Relaxed structures from a DFT study of the Σ27 (115)[1-10] symmetric tilt grain boundary in fcc Al

They can include metastable forms and reference structures, such as a clean host or a free molecule. Learned potentials proposed many of the starting structures, and made any amorphous part.

One form of the boundary (Al36), relaxed in r2SCAN:
{"group": "Cmcm", "cell": {"a": 2.825, "b": 14.677, "c": 28.084}, "sites": [["Al", "4c", 0, 0.2349, 0.25], ["Al", "4c", 0, 0.4287, 0.25], ["Al", "8f", 0, 0.0222, 0.6521], ["Al", "8f", 0, 0.0919, 0.5132], ["Al", "8f", 0, 0.1679, 0.1229], ["Al", "8f", 0, 0.1985, 0.6766], ["Al", "8f", 0, 0.2782, 0.5407], ["Al", "8f", 0, 0.352, 0.0947], ["Al", "8f", 0, 0.3968, 0.702], ["Al", "8f", 0, 0.4632, 0.5694]]}

One form of the boundary (Al36), relaxed in r2SCAN:
{"group": "Cmcm", "cell": {"a": 2.825, "b": 14.677, "c": 28.453}, "sites": [["Al", "4c", 0, 0.059, 0.25], ["Al", "4c", 0, 0.2475, 0.75], ["Al", "8f", 0, 0.02, 0.1495], ["Al", "8f", 0, 0.0921, 0.013], ["Al", "8f", 0, 0.1676, 0.6223], ["Al", "8f", 0, 0.1991, 0.1739], ["Al", "8f", 0, 0.2785, 0.0405], ["Al", "8f", 0, 0.3523, 0.5935], ["Al", "8f", 0, 0.3961, 0.2027], ["Al", "8f", 0, 0.4628, 0.0683]]}

One form of the boundary (Al36), relaxed in r2SCAN:
{"group": "Cmcm", "cell": {"a": 2.825, "b": 14.677, "c": 28.454}, "sites": [["Al", "4c", 0, 0.0591, 0.25], ["Al", "4c", 0, 0.2476, 0.75], ["Al", "8f", 0, 0.02, 0.1495], ["Al", "8f", 0, 0.0921, 0.013], ["Al", "8f", 0, 0.1676, 0.6222], ["Al", "8f", 0, 0.1992, 0.1739], ["Al", "8f", 0, 0.2784, 0.0405], ["Al", "8f", 0, 0.3523, 0.5935], ["Al", "8f", 0, 0.3961, 0.2027], ["Al", "8f", 0, 0.4628, 0.0683]]}

One form of the boundary (Al36), relaxed in r2SCAN:
{"group": "Cmcm", "cell": {"a": 2.825, "b": 14.677, "c": 28.453}, "sites": [["Al", "4c", 0, 0.059, 0.75], ["Al", "4c", 0, 0.2475, 0.25], ["Al", "8f", 0, 0.0199, 0.6495], ["Al", "8f", 0, 0.0921, 0.513], ["Al", "8f", 0, 0.1676, 0.1223], ["Al", "8f", 0, 0.1991, 0.6739], ["Al", "8f", 0, 0.2784, 0.5405], ["Al", "8f", 0, 0.3523, 0.0935], ["Al", "8f", 0, 0.3961, 0.7027], ["Al", "8f", 0, 0.4628, 0.5683]]}

The cleaved cell (Al36), relaxed in r2SCAN with forces of up to 0.12 eV/Å left:
36
Lattice="2.8246 0 0 1.4123 7.3387 0 0 0 41.0835" pbc="T T F"
Al 1.411 3.806 7.084
Al 1.411 1.126 7.811
Al 2.823 5.748 8.493
Al 2.823 3.022 9.395
Al 2.823 0.323 10.117
Al 1.411 4.969 10.856
Al 1.411 2.234 11.656
Al 2.823 6.861 12.399
Al 2.823 4.139 13.154
Al 2.823 1.392 13.937
Al 1.411 6.023 14.684
Al 1.411 3.292 15.441
Al 1.411 0.564 16.235
Al 2.823 5.189 16.946
Al 2.823 2.485 17.724
Al 1.411 7.023 18.546
Al 1.411 4.44 19.239
Al 1.411 1.519 19.932
Al 2.823 6.274 21.208
Al 2.823 3.429 21.295
Al 1.411 1.494 22.638
Al 1.411 4.421 23.349
Al 1.411 7 24.063
Al 2.823 2.458 24.864
Al 2.823 5.156 25.644
Al 1.411 0.53 26.355
Al 1.411 3.251 27.15
Al 1.411 5.993 27.925
Al 2.823 1.37 28.672
Al 2.823 4.091 29.429
Al 2.823 6.816 30.229
Al 1.411 2.166 30.962
Al 1.411 4.865 31.689
Al 2.823 0.25 32.589
Al 2.823 2.966 33.279
Al 2.823 5.628 33.999

The cleaved cell (Al36), relaxed in r2SCAN with forces of up to 0.12 eV/Å left:
36
Lattice="2.8246 0 0 1.4123 7.3387 0 0 0 41.0835" pbc="T T F"
Al 2.823 6.183 6.982
Al 1.411 3.922 7.968
Al 1.411 1.102 8.644
Al 2.823 5.743 9.628
Al 2.823 3.009 10.259
Al 2.823 0.342 11.023
Al 1.411 4.911 11.832
Al 1.411 2.216 12.552
Al 2.823 6.826 13.306
Al 2.823 4.095 14.105
Al 2.823 1.37 14.851
Al 1.411 5.999 15.604
Al 1.411 3.263 16.366
Al 1.411 0.546 17.147
Al 2.823 5.167 17.865
Al 2.823 2.466 18.647
Al 1.411 7.005 19.469
Al 1.411 4.422 20.158
Al 1.411 1.511 20.842
Al 2.823 6.265 22.121
Al 2.823 3.422 22.202
Al 1.411 1.469 23.544
Al 1.411 4.4 24.266
Al 1.411 6.981 24.944
Al 2.823 2.443 25.758
Al 2.823 5.142 26.539
Al 1.411 0.518 27.242
Al 1.411 3.258 28.055
Al 1.411 5.988 28.809
Al 2.823 1.346 29.54
Al 2.823 4.085 30.348
Al 2.823 6.776 31.096
Al 1.411 2.124 31.797
Al 1.411 4.859 32.714
Al 2.823 0.231 33.406
Al 2.823 2.907 34.102
